Relaxed surfaces of Ca6RuO8 (Fm-3m)

Miller indices refer to the conventional cell with roughly a = 9.5 Å. A slab's termination, or an adsorbate's site, needn't be the most stable one. Unless it was free, the lattice is the bulk crystal's, which may come from another functional.

A (100) slab (24 Ca, 32 O and 4 Ru atoms), relaxed in r2SCAN with the first 30 atoms held:
60
Lattice="6.6855 0 0 0 6.6855 0 0 0 31.791" pbc="T T F"
O 0 0 12.202
O 3.343 0 12.552
Ca 1.671 1.671 12.552
Ca 5.014 1.671 12.552
O 0 3.343 12.552
Ca 1.671 5.014 12.552
Ca 5.014 5.014 12.552
O 3.343 3.343 12.902
Ca 3.343 0 14.898
O 1.865 1.865 14.898
O 4.821 1.865 14.898
Ca 0 3.343 14.898
Ru 3.343 3.343 14.898
O 1.865 4.821 14.898
O 4.821 4.821 14.898
O 3.343 3.343 16.893
O 3.343 0 17.243
Ca 1.671 1.671 17.243
Ca 5.014 1.671 17.243
O 0 3.343 17.243
Ca 1.671 5.014 17.243
Ca 5.014 5.014 17.243
O 0 0 17.593
Ru 0 0 19.589
Ca 3.343 0 19.589
O 1.478 1.478 19.589
O 5.208 1.478 19.589
Ca 0 3.343 19.589
O 1.478 5.208 19.589
O 5.208 5.208 19.589
O 3.343 3.343 7.678
O 3.343 0 7.897
Ca 1.722 1.722 7.932
Ca 4.964 1.722 7.932
O 0 3.343 7.897
Ca 1.722 4.964 7.932
Ca 4.964 4.964 7.932
O 0 0 8.181
Ru 0 0 10.192
Ca 3.343 0 10.21
O 1.474 1.474 10.21
O 5.211 1.474 10.21
Ca 0 3.343 10.21
O 1.474 5.211 10.21
O 5.211 5.211 10.21
O 0 0 21.581
Ca 1.664 1.664 21.928
Ca 5.021 1.664 21.928
Ca 1.664 5.021 21.928
Ca 5.021 5.021 21.928
O 3.343 0 21.992
O 0 3.343 21.992
O 3.343 3.343 22.115
Ru 3.343 3.343 24.08
O 1.927 1.927 24.221
O 4.758 1.927 24.221
O 1.927 4.758 24.221
O 4.758 4.758 24.221
Ca 3.343 0 24.36
Ca 0 3.343 24.36

A (310) slab (48 Ca, 64 O and 8 Ru atoms), relaxed in r2SCAN with the first 45 atoms held:
120
Lattice="9.3835 0 0 0 14.9493 0 0 0 26.4916" pbc="T T F"
Ca 2.346 0.747 11.247
Ca 7.038 0.747 11.247
O 0 7.962 11.161
Ca 2.346 8.222 11.247
Ca 7.038 8.222 11.247
O 4.692 8.482 11.334
O 0 0.661 11.507
Ca 0 2.99 11.995
O 2.346 2.99 11.995
Ca 4.692 2.99 11.995
O 7.038 2.99 11.995
O 2.696 10.465 11.995
Ru 4.692 10.465 11.995
O 6.688 10.465 11.995
O 0 5.319 12.483
Ca 2.346 5.232 12.742
Ca 7.038 5.232 12.742
O 4.692 12.447 12.656
Ca 2.346 12.707 12.742
Ca 7.038 12.707 12.742
O 0 12.967 12.829
O 4.692 5.146 13.002
Ru 0 0 13.49
O 1.996 0 13.49
O 7.388 0 13.49
Ca 0 7.475 13.49
O 2.346 7.475 13.49
Ca 4.692 7.475 13.49
O 7.038 7.475 13.49
O 4.692 9.804 13.978
O 0 1.983 14.151
Ca 2.346 2.242 14.237
Ca 7.038 2.242 14.237
Ca 2.346 9.717 14.237
Ca 7.038 9.717 14.237
O 4.692 2.502 14.324
O 0 9.63 14.497
O 2.696 4.485 14.985
Ru 4.692 4.485 14.985
O 6.688 4.485 14.985
Ca 0 11.959 14.985
O 2.346 11.959 14.985
Ca 4.692 11.959 14.985
O 7.038 11.959 14.985
O 0 14.288 15.472
Ca 0 4.588 7.611
O 2.334 4.635 7.609
Ca 4.692 4.644 7.595
O 7.049 4.635 7.609
O 1.88 12.208 7.627
O 7.503 12.208 7.627
Ru 0 12.329 7.855
O 4.692 6.806 8.102
O 0 14.186 8.181
Ca 2.42 14.311 8.195
Ca 6.963 14.311 8.195
Ca 2.405 6.75 8.298
Ca 6.978 6.75 8.298
O 0 6.669 8.465
O 4.692 14.476 8.456
Ca 4.692 8.889 9.049
O 2.759 1.454 9.07
O 6.624 1.454 9.07
Ca 0 8.873 9.072
O 2.334 8.929 9.097
O 7.05 8.929 9.097
Ru 4.692 1.408 9.193
O 0 11.22 9.417
Ca 2.343 3.69 9.649
Ca 7.04 3.69 9.649
Ca 2.402 11.17 9.615
Ca 6.981 11.17 9.615
O 4.692 3.455 9.654
O 0 3.988 9.812
O 4.692 11.097 9.98
Ru 0 5.974 10.499
O 1.976 5.976 10.506
O 7.407 5.976 10.506
Ca 4.692 13.376 10.506
O 2.342 13.475 10.473
O 7.042 13.475 10.473
Ca 0 13.499 10.554
O 4.692 0.818 11.071
O 4.692 6.454 15.627
Ca 2.363 6.789 15.72
Ca 7.02 6.789 15.72
Ca 2.297 14.232 15.71
Ca 7.086 14.232 15.71
O 0 7.094 15.843
O 4.692 14.162 15.91
O 2.358 1.498 16.606
Ca 4.692 1.549 16.567
O 7.026 1.498 16.606
Ca 0 1.57 16.609
Ru 0 8.998 16.55
O 2.106 9.01 16.561
O 7.278 9.01 16.561
O 4.692 3.809 17.001
Ca 2.252 3.821 17.145
Ca 7.132 3.821 17.145
O 0 10.879 17.059
Ca 2.322 11.264 17.228
Ca 7.062 11.264 17.228
O 0 3.808 17.275
O 4.692 11.61 17.291
O 2.636 13.406 17.824
O 6.747 13.406 17.824
Ru 4.692 13.496 17.76
Ca 0 5.998 17.888
O 2.343 6.003 17.884
Ca 4.692 5.956 17.914
O 7.04 6.003 17.884
O 0 8.233 18.468
O 4.692 0.283 18.625
Ca 2.481 8.111 18.644
Ca 6.902 8.111 18.644
Ca 2.139 0.363 18.733
Ca 7.244 0.363 18.733
O 0 0.697 18.704
O 4.692 7.913 18.938

A (210) slab (36 Ca, 48 O and 6 Ru atoms), relaxed in r2SCAN with the first 30 atoms held:
90
Lattice="9.4548 0 0 4.7274 10.507 0 0 0 27.032" pbc="T T F"
O 9.455 1.782 11.732
Ca 2.364 2.095 11.889
Ca 7.091 2.095 11.889
Ca 4.727 7.349 11.889
O 7.091 7.349 11.889
Ca 9.455 7.349 11.889
O 11.818 7.349 11.889
O 4.727 2.408 12.047
O 4.727 9.567 12.7
O 2.637 4.19 12.945
Ru 4.727 4.19 12.945
O 6.817 4.19 12.945
Ca 7.091 9.444 12.945
Ca 11.818 9.444 12.945
O 9.455 9.32 13.189
O 4.727 5.973 13.843
O 2.364 1.032 14
Ca 4.727 1.032 14
O 7.091 1.032 14
Ca 9.455 1.032 14
Ca 7.091 6.285 14
Ca 11.818 6.285 14
O 9.455 6.598 14.158
O 4.727 3.25 14.811
Ca 2.364 3.127 15.056
Ca 7.091 3.127 15.056
O 7.365 8.38 15.056
Ru 9.455 8.38 15.056
O 11.545 8.38 15.056
O 9.455 3.003 15.3
O 4.727 4.209 7.69
Ca 2.575 4.502 7.705
Ca 6.88 4.502 7.705
O 7.075 9.524 7.744
Ca 9.455 9.519 7.733
O 11.834 9.524 7.744
O 9.455 4.554 7.811
Ca 4.727 9.482 7.766
O 4.727 0.958 8.712
Ca 2.443 0.946 8.814
Ca 7.011 0.946 8.814
O 9.455 0.903 8.911
Ru 9.455 6.13 8.894
O 7.415 6.216 8.868
O 11.495 6.216 8.868
O 9.455 8.013 9.543
Ca 4.727 3.094 9.646
O 2.355 3.142 9.674
O 7.1 3.142 9.674
Ca 9.455 3.066 9.709
Ca 7.058 8.291 9.651
Ca 11.852 8.291 9.651
O 4.727 8.587 9.859
O 9.455 5.31 10.668
Ru 4.727 10.457 10.823
O 6.713 10.474 10.843
O 12.196 10.474 10.843
Ca 2.418 5.204 10.881
Ca 7.037 5.204 10.881
O 4.727 5.111 11.106
O 9.455 10.145 15.942
O 2.374 5.229 16.119
Ca 4.727 5.179 16.07
O 7.081 5.229 16.119
Ca 9.455 5.245 16.079
Ca 7.071 10.486 16.076
Ca 11.839 10.486 16.076
O 9.455 0.222 16.217
O 9.455 7.431 16.926
O 2.099 2.103 17.205
O 7.356 2.103 17.205
Ru 9.455 2.105 17.191
Ca 7.127 7.39 17.219
Ca 11.783 7.39 17.219
O 4.727 7.313 17.425
O 9.455 3.982 17.981
O 7.081 9.526 18.139
O 11.829 9.526 18.139
Ca 4.727 9.553 18.148
Ca 2.252 4.196 18.205
Ca 7.203 4.196 18.205
Ca 9.455 9.377 18.22
O 4.727 4.25 18.301
O 9.455 1.19 18.912
Ru 4.727 6.045 18.87
Ca 2.57 0.978 19.145
Ca 6.885 0.978 19.145
O 2.847 6.156 19.105
O 6.608 6.156 19.105
O 4.727 0.711 19.392

A (311) slab (48 Ca, 64 O and 8 Ru atoms, net moment 0.4 μB), relaxed in r2SCAN with the first 46 atoms held:
120
Lattice="11.5215 0 0 -3.7628 12.7782 0 0 0 26.1676" pbc="T T F"
O 6.785 2.103 11.288
O 4.903 8.492 11.288
O 5.732 5.264 11.536
O 3.85 11.654 11.536
O 1.024 2.306 11.618
O 0.256 5.091 11.642
O -0.858 8.695 11.618
O -1.626 11.481 11.642
Ca 2.822 0.91 12.248
Ca 8.583 0.91 12.248
Ru 1.881 4.104 12.248
Ca 7.642 4.104 12.248
Ca 0.941 7.299 12.248
Ca 6.701 7.299 12.248
Ru 0 10.494 12.248
Ca 5.761 10.494 12.248
O 3.507 3.117 12.854
O 2.739 5.903 12.878
O 1.626 9.507 12.854
O 0.858 12.292 12.878
O 9.553 2.944 12.96
O 7.671 9.333 12.96
O 8.5 6.106 13.207
O 6.618 12.495 13.207
Ca -0.058 1.784 13.672
Ca -0.999 4.979 13.672
Ca 4.762 4.979 13.672
Ca -1.94 8.173 13.672
Ca -2.88 11.368 13.672
Ca 2.88 11.368 13.672
O 1.024 3.852 14.137
O -0.858 10.241 14.137
O 1.852 0.624 14.384
O -0.029 7.013 14.384
O 7.898 0.451 14.491
O 6.785 4.054 14.467
O 6.017 6.84 14.491
O 4.903 10.444 14.467
Ca 2.822 2.659 15.097
Ca 8.583 2.659 15.097
Ca 1.881 5.853 15.097
Ru 7.642 5.853 15.097
Ca 0.941 9.048 15.097
Ca 6.701 9.048 15.097
Ca 0 12.242 15.097
Ru 5.761 12.242 15.097
O 8.592 2.646 7.721
O 6.707 9.041 7.742
Ca 5.249 1.65 8.021
Ca 3.343 8.025 7.989
Ca 9.635 4.62 8.141
Ca 10.545 1.571 8.153
Ca 8.667 7.957 8.154
Ca 7.758 11.016 8.151
O 0.907 0.313 8.413
O -1.01 6.692 8.466
O -0.074 3.507 8.773
O -1.957 9.9 8.773
O 6.826 0.55 8.882
O 5.963 3.436 8.877
O 4.943 6.954 8.889
O 4.088 9.81 8.886
Ru 7.688 2.37 9.428
Ca 0.858 5.539 9.446
Ru 5.799 8.764 9.427
Ca 1.799 2.343 9.483
Ca 6.591 5.523 9.455
Ca -0.076 8.723 9.471
Ca -1.022 11.917 9.465
Ca 4.711 11.908 9.46
O 3.819 1.206 9.862
O 1.93 7.593 9.9
O 9.389 1.27 10.038
O 8.507 4.211 10.032
O 7.493 7.669 10.04
O 6.629 10.612 10.035
O 2.731 4.355 10.246
O 0.848 10.749 10.239
Ca 5.668 0.004 10.845
Ca 4.733 3.239 10.836
Ca 3.781 6.397 10.841
Ca 2.845 9.622 10.833
Ca 10.497 3.212 10.91
Ca 8.62 9.596 10.913
O 10.376 1.268 15.72
O 9.249 4.864 15.705
O 8.495 7.657 15.72
O 7.367 11.254 15.705
O 3.804 4.696 15.834
O 1.923 11.085 15.835
O 4.681 1.479 16.007
O 2.8 7.868 16.008
Ca 6.687 0.35 16.634
Ca 5.755 3.545 16.594
Ca 4.806 6.739 16.634
Ca 3.874 9.935 16.594
Ca 0.923 0.37 16.76
Ca -0.958 6.759 16.759
O 6.763 5.587 17.008
O 4.881 11.976 17.008
O 2.206 2.221 17.243
O 7.754 2.411 17.184
O 1.124 5.905 17.247
O 0.325 8.61 17.244
O 5.872 8.8 17.184
O -0.757 12.294 17.247
Ru 3.892 1.25 17.741
Ru 2.011 7.639 17.741
Ca 9.535 1.105 17.851
Ca 8.518 4.478 17.899
Ca 7.654 7.494 17.851
Ca 6.637 10.867 17.899
Ca 2.715 4.372 17.999
Ca 0.834 10.762 17.999
O 5.282 0.167 18.418
O 4.477 2.913 18.406
O 3.401 6.556 18.418
O 2.595 9.302 18.406
O 9.297 6.334 18.502
O 7.415 12.723 18.502

A (310) slab (48 Ca, 64 O and 8 Ru atoms, net moment 1 μB), relaxed in r2SCAN with the first 45 atoms held:
120
Lattice="9.3835 0 0 0 14.9493 0 0 0 27.8135" pbc="T T F"
O 0 8.309 11.822
O 4.692 0.488 11.995
Ca 2.346 0.747 12.081
Ca 7.038 0.747 12.081
Ca 2.346 8.222 12.081
Ca 7.038 8.222 12.081
O 0 1.007 12.168
O 4.692 8.136 12.341
Ru 0 2.99 12.829
O 1.996 2.99 12.829
O 7.388 2.99 12.829
Ca 0 10.465 12.829
O 2.346 10.465 12.829
Ca 4.692 10.465 12.829
O 7.038 10.465 12.829
O 4.692 12.793 13.317
O 0 4.973 13.49
Ca 2.346 5.232 13.576
Ca 7.038 5.232 13.576
Ca 2.346 12.707 13.576
Ca 7.038 12.707 13.576
O 4.692 5.492 13.663
O 0 12.62 13.836
Ca 0 0 14.324
O 2.346 0 14.324
Ca 4.692 0 14.324
O 7.038 0 14.324
O 2.696 7.475 14.324
Ru 4.692 7.475 14.324
O 6.688 7.475 14.324
O 0 2.329 14.812
O 4.692 9.457 14.985
Ca 2.346 2.242 15.071
Ca 7.038 2.242 15.071
Ca 2.346 9.717 15.071
Ca 7.038 9.717 15.071
O 0 9.977 15.158
O 4.692 2.156 15.331
Ca 0 4.485 15.819
O 2.346 4.485 15.819
Ca 4.692 4.485 15.819
O 7.038 4.485 15.819
Ru 0 11.959 15.819
O 1.996 11.959 15.819
O 7.388 11.959 15.819
O 0 2.447 7.619
Ca 2.143 2.721 7.576
Ca 7.24 2.721 7.576
O 4.692 2.774 7.714
O 2.639 4.614 8.505
O 6.744 4.614 8.505
Ru 4.692 4.517 8.578
O 4.692 6.405 9.035
Ca 2.348 6.819 9.048
Ca 7.036 6.819 9.048
O 0 14.323 9.041
O 0 7.122 9.228
Ca 2.15 14.211 9.249
Ca 7.233 14.211 9.249
O 4.692 14.125 9.473
Ca 0 1.541 9.706
O 2.363 1.51 9.701
O 7.021 1.51 9.701
Ca 4.692 1.478 9.765
O 2.062 8.941 9.918
O 7.321 8.941 9.918
Ru 0 8.921 9.982
O 4.692 3.814 10.416
O 0 10.793 10.48
Ca 2.318 3.761 10.61
Ca 7.065 3.761 10.61
Ca 2.399 11.092 10.57
Ca 6.984 11.092 10.57
O 4.692 11.485 10.768
O 0 3.659 10.888
Ca 0 5.948 11.324
O 2.338 6.004 11.315
O 7.045 6.004 11.315
O 2.607 13.404 11.295
Ru 4.692 13.429 11.305
O 6.776 13.404 11.295
Ca 4.692 6.035 11.384
O 4.692 6.846 16.28
O 0 13.923 16.462
Ca 2.344 14.183 16.55
Ca 7.04 14.183 16.55
O 4.692 14.445 16.617
O 0 6.821 16.73
Ca 2.374 6.793 16.66
Ca 7.01 6.793 16.66
O 2.351 9.06 17.219
O 7.032 9.06 17.219
O 2.714 1.443 17.287
O 6.669 1.443 17.287
Ru 4.692 1.451 17.301
Ca 0 9.047 17.264
Ca 4.692 9.051 17.298
O 0 11.293 17.828
O 4.692 3.388 18.007
Ca 2.409 11.205 18.032
Ca 6.974 11.205 18.032
Ca 2.352 3.695 18.208
Ca 7.032 3.695 18.208
O 4.692 11.136 18.231
O 0 3.736 18.339
Ru 0 5.757 18.459
O 1.89 5.857 18.634
O 7.493 5.857 18.634
O 2.352 13.404 18.704
Ca 4.692 13.372 18.688
O 7.032 13.404 18.704
Ca 0 13.451 18.748
O 4.692 0.722 19.271
Ca 2.286 0.633 19.501
Ca 7.098 0.633 19.501
O 0 0.536 19.777
Ca 4.692 2.787 20.236
O 2.386 2.703 20.255
O 6.997 2.703 20.255
Ca 0 2.692 20.36

A (111) slab with H added as an adsorbate (24 Ca, 1 H, 32 O and 4 Ru atoms, net moment 0.9 μB), relaxed in r2SCAN with the first 19 atoms held:
61
Lattice="6.6855 0 0 0 11.5215 0 0 0 25.9098" pbc="T T F"
Ca 1.902 0.949 6.511
Ca 1.664 6.597 6.477
Ca 6.594 9.55 6.455
O 0.21 11.412 7.553
O 3.167 5.802 7.709
O 1.469 8.501 7.663
O 0.085 5.929 7.799
O 3.304 0.176 7.95
O 1.851 2.585 7.908
O 5.306 8.571 7.891
O 4.701 2.623 7.991
Ca 4.967 4.819 8.657
Ca 3.412 7.654 8.917
Ca 6.614 1.83 8.974
Ru 3.339 1.867 9.035
Ca 1.682 4.684 8.973
Ru 0.005 7.629 8.974
Ca 5.015 10.582 9.028
Ca 1.668 10.462 9.082
O 1.407 6.837 10.127
O 5.218 6.776 10.131
O 1.866 1.011 10.214
O 4.743 1.034 10.234
O 3.295 3.491 10.172
O 6.681 9.345 10.216
O 6.644 3.765 10.32
O 3.362 9.563 10.364
Ca 6.639 5.692 11.617
Ca 4.962 2.89 11.701
Ca 1.684 8.576 11.729
Ca 5.032 8.587 11.678
Ca 1.6 2.767 11.75
Ca 3.249 11.471 11.776
O 0.028 7.617 13.045
O 3.304 1.899 13.117
O 6.646 2.098 13.211
O 1.484 4.624 13.183
O 3.347 7.824 13.192
O 5.221 4.6 13.281
O 4.749 10.311 13.266
O 1.854 10.381 13.283
Ca 5.009 0.86 14.286
Ca 5.032 6.716 14.34
Ru 0.059 3.816 14.374
Ca 1.69 6.593 14.371
Ru 3.336 9.534 14.433
Ca 3.267 3.791 14.52
Ca 0.071 9.52 14.521
Ca 1.602 0.847 14.707
O 1.349 3.015 15.481
O 0.017 5.593 15.495
O 1.968 8.613 15.526
O 3.402 11.254 15.572
O 5.22 2.896 15.746
O 4.803 8.688 15.742
O 6.463 11.445 15.715
O 3.619 5.73 15.885
H 5.834 2.254 16.144
Ca 5.385 4.845 16.936
Ca 4.944 10.594 16.924
Ca 3.244 7.606 16.964

A (111) slab with H added as an adsorbate (24 Ca, 1 H, 32 O and 4 Ru atoms, net moment 0.9 μB), relaxed in r2SCAN with the first 19 atoms held:
61
Lattice="6.6855 0 0 0 11.5215 0 0 0 25.9098" pbc="T T F"
Ca 1.902 0.949 6.511
Ca 1.664 6.597 6.477
Ca 6.594 9.55 6.455
O 0.21 11.412 7.553
O 3.167 5.802 7.709
O 1.469 8.501 7.663
O 0.085 5.929 7.799
O 3.304 0.176 7.95
O 1.851 2.585 7.908
O 5.306 8.571 7.891
O 4.701 2.623 7.991
Ca 4.967 4.819 8.657
Ca 3.412 7.654 8.917
Ca 6.614 1.83 8.974
Ru 3.339 1.867 9.035
Ca 1.682 4.684 8.973
Ru 0.005 7.629 8.974
Ca 5.015 10.582 9.028
Ca 1.668 10.462 9.082
O 1.411 6.844 10.12
O 5.213 6.788 10.131
O 1.874 1.01 10.219
O 4.746 1.031 10.226
O 3.291 3.487 10.172
O 6.679 9.35 10.226
O 6.639 3.757 10.308
O 3.369 9.556 10.374
Ca 6.635 5.679 11.628
Ca 1.587 2.794 11.743
Ca 4.956 2.881 11.706
Ca 1.678 8.564 11.71
Ca 5.039 8.581 11.669
Ca 3.29 11.482 11.79
O 0.016 7.623 13.045
O 3.276 1.857 13.133
O 1.454 4.656 13.149
O 6.614 2.055 13.198
O 5.194 4.645 13.202
O 3.343 7.861 13.218
O 1.879 10.36 13.27
O 4.724 10.352 13.35
Ru 6.661 3.798 14.385
Ca 1.645 6.552 14.419
Ca 5.026 6.68 14.359
Ca 0.067 9.517 14.44
Ru 3.341 9.478 14.417
Ca 1.521 0.944 14.55
Ca 5.02 1.029 14.484
Ca 3.247 3.835 14.469
O 1.333 3.023 15.423
O 5.097 3.012 15.54
O 6.646 5.561 15.513
O 1.961 8.64 15.554
O 4.821 8.677 15.734
O 6.55 11.356 15.703
O 3.316 11.217 15.82
O 3.552 5.774 15.894
H 2.539 10.966 16.345
Ca 5.3 4.644 16.87
Ca 3.26 7.622 16.982
Ca 5.193 10.468 17.013

A (111) slab with H added as an adsorbate (24 Ca, 1 H, 32 O and 4 Ru atoms, net moment 0.9 μB), relaxed in r2SCAN with the first 19 atoms held:
61
Lattice="6.6855 0 0 0 11.5215 0 0 0 25.9098" pbc="T T F"
Ca 1.902 0.949 6.511
Ca 1.664 6.597 6.477
Ca 6.594 9.55 6.455
O 0.21 11.412 7.553
O 3.167 5.802 7.709
O 1.469 8.501 7.663
O 0.085 5.929 7.799
O 3.304 0.176 7.95
O 1.851 2.585 7.908
O 5.306 8.571 7.891
O 4.701 2.623 7.991
Ca 4.967 4.819 8.657
Ca 3.412 7.654 8.917
Ca 6.614 1.83 8.974
Ru 3.339 1.867 9.035
Ca 1.682 4.684 8.973
Ru 0.005 7.629 8.974
Ca 5.015 10.582 9.028
Ca 1.668 10.462 9.082
O 1.408 6.845 10.125
O 5.213 6.789 10.132
O 1.877 1.009 10.22
O 4.748 1.03 10.227
O 3.293 3.49 10.171
O 6.675 9.346 10.225
O 6.639 3.76 10.305
O 3.366 9.563 10.379
Ca 6.63 5.681 11.626
Ca 1.589 2.797 11.734
Ca 4.962 2.883 11.701
Ca 1.674 8.572 11.725
Ca 5.024 8.582 11.685
Ca 3.302 11.475 11.776
O 3.293 1.866 13.108
O 1.453 4.642 13.145
O 0.003 7.633 13.065
O 6.626 2.041 13.195
O 5.197 4.638 13.204
O 3.331 7.864 13.223
O 1.825 10.385 13.28
O 4.759 10.352 13.36
Ru 6.667 3.782 14.381
Ca 1.647 6.551 14.386
Ca 4.999 6.676 14.355
Ru 3.304 9.557 14.437
Ca 1.636 0.926 14.5
Ca 4.997 1.029 14.462
Ca 3.246 3.832 14.476
Ca 0.028 9.461 14.495
O 1.333 2.984 15.417
O 5.103 2.994 15.541
O 6.648 5.552 15.502
O 1.921 8.636 15.531
O 3.325 11.303 15.594
O 4.757 8.691 15.754
O 3.548 5.745 15.892
O 6.53 11.351 15.929
H 0.563 11.406 16.57
Ca 5.307 4.634 16.861
Ca 3.18 7.584 16.963
Ca 4.685 10.505 17.006

A (111) slab with H added as an adsorbate (24 Ca, 1 H, 32 O and 4 Ru atoms, net moment 1 μB), relaxed in r2SCAN with the first 19 atoms held:
61
Lattice="6.6855 0 0 0 11.5215 0 0 0 25.9098" pbc="T T F"
Ca 1.902 0.949 6.511
Ca 1.664 6.597 6.477
Ca 6.594 9.55 6.455
O 0.21 11.412 7.553
O 3.167 5.802 7.709
O 1.469 8.501 7.663
O 0.085 5.929 7.799
O 3.304 0.176 7.95
O 1.851 2.585 7.908
O 5.306 8.571 7.891
O 4.701 2.623 7.991
Ca 4.967 4.819 8.657
Ca 3.412 7.654 8.917
Ca 6.614 1.83 8.974
Ru 3.339 1.867 9.035
Ca 1.682 4.684 8.973
Ru 0.005 7.629 8.974
Ca 5.015 10.582 9.028
Ca 1.668 10.462 9.082
O 1.409 6.844 10.114
O 5.217 6.785 10.121
O 1.872 1.012 10.223
O 4.757 1.034 10.236
O 3.291 3.499 10.183
O 6.678 9.344 10.217
O 6.645 3.752 10.317
O 3.365 9.561 10.365
Ca 6.637 5.685 11.622
Ca 1.61 2.78 11.739
Ca 4.944 2.888 11.682
Ca 1.683 8.577 11.726
Ca 5.027 8.585 11.679
Ca 3.3 11.476 11.796
O 0.013 7.609 13.048
O 3.29 1.882 13.126
O 1.443 4.633 13.171
O 5.158 4.657 13.183
O 3.335 7.83 13.19
O 6.631 2.177 13.278
O 4.754 10.328 13.298
O 1.871 10.379 13.273
Ru 6.611 3.82 14.346
Ca 4.994 6.717 14.331
Ca 3.27 3.819 14.448
Ca 1.668 6.581 14.377
Ru 3.351 9.534 14.44
Ca 5.022 0.985 14.488
Ca 0.057 9.513 14.484
Ca 1.659 0.751 14.69
O 6.629 5.449 15.47
O 1.955 8.608 15.51
O 1.414 2.945 15.573
O 5.137 3.049 15.589
O 3.437 11.227 15.635
O 4.809 8.669 15.744
O 6.535 11.375 15.711
O 3.512 5.778 15.849
H 0.964 2.755 16.402
Ca 5.172 4.731 16.908
Ca 5.03 10.558 16.947
Ca 3.221 7.643 16.966

A (111) slab (24 Ca, 32 O and 4 Ru atoms, net moment 1.9 μB), relaxed in r2SCAN with the first 19 atoms held:
60
Lattice="6.6855 0 0 0 11.5215 0 0 0 25.9098" pbc="T T F"
Ca 1.902 0.949 6.511
Ca 1.664 6.597 6.477
Ca 6.594 9.55 6.455
O 0.21 11.412 7.553
O 3.167 5.802 7.709
O 1.469 8.501 7.663
O 0.085 5.929 7.799
O 3.304 0.176 7.95
O 1.851 2.585 7.908
O 5.306 8.571 7.891
O 4.701 2.623 7.991
Ca 4.967 4.819 8.657
Ca 3.412 7.654 8.917
Ca 6.614 1.83 8.974
Ru 3.339 1.867 9.035
Ca 1.682 4.684 8.973
Ru 0.005 7.629 8.974
Ca 5.015 10.582 9.028
Ca 1.668 10.462 9.082
O 1.408 6.843 10.116
O 5.216 6.786 10.122
O 1.869 1.009 10.219
O 4.753 1.034 10.232
O 3.29 3.5 10.181
O 6.678 9.341 10.217
O 6.649 3.757 10.313
O 3.365 9.56 10.368
Ca 6.626 5.692 11.611
Ca 1.611 2.759 11.732
Ca 4.95 2.887 11.685
Ca 1.685 8.581 11.733
Ca 5.027 8.592 11.687
Ca 3.286 11.476 11.809
O 0.022 7.606 13.048
O 3.307 1.89 13.108
O 6.633 2.151 13.24
O 1.409 4.612 13.186
O 5.214 4.639 13.198
O 3.336 7.823 13.196
O 4.753 10.326 13.298
O 1.873 10.385 13.293
Ca 5.01 6.709 14.336
Ca 5.024 0.954 14.448
Ca 3.276 3.816 14.448
Ru 6.685 3.778 14.377
Ca 1.675 6.589 14.388
Ru 3.348 9.536 14.447
Ca 0.07 9.517 14.496
Ca 1.631 0.823 14.768
O 1.361 3.023 15.423
O 5.195 3.056 15.51
O 6.648 5.465 15.466
O 1.96 8.595 15.525
O 3.431 11.232 15.629
O 4.81 8.67 15.746
O 6.515 11.363 15.712
O 3.557 5.757 15.867
Ca 5.253 4.697 16.901
Ca 5.016 10.565 16.949
Ca 3.246 7.624 16.968
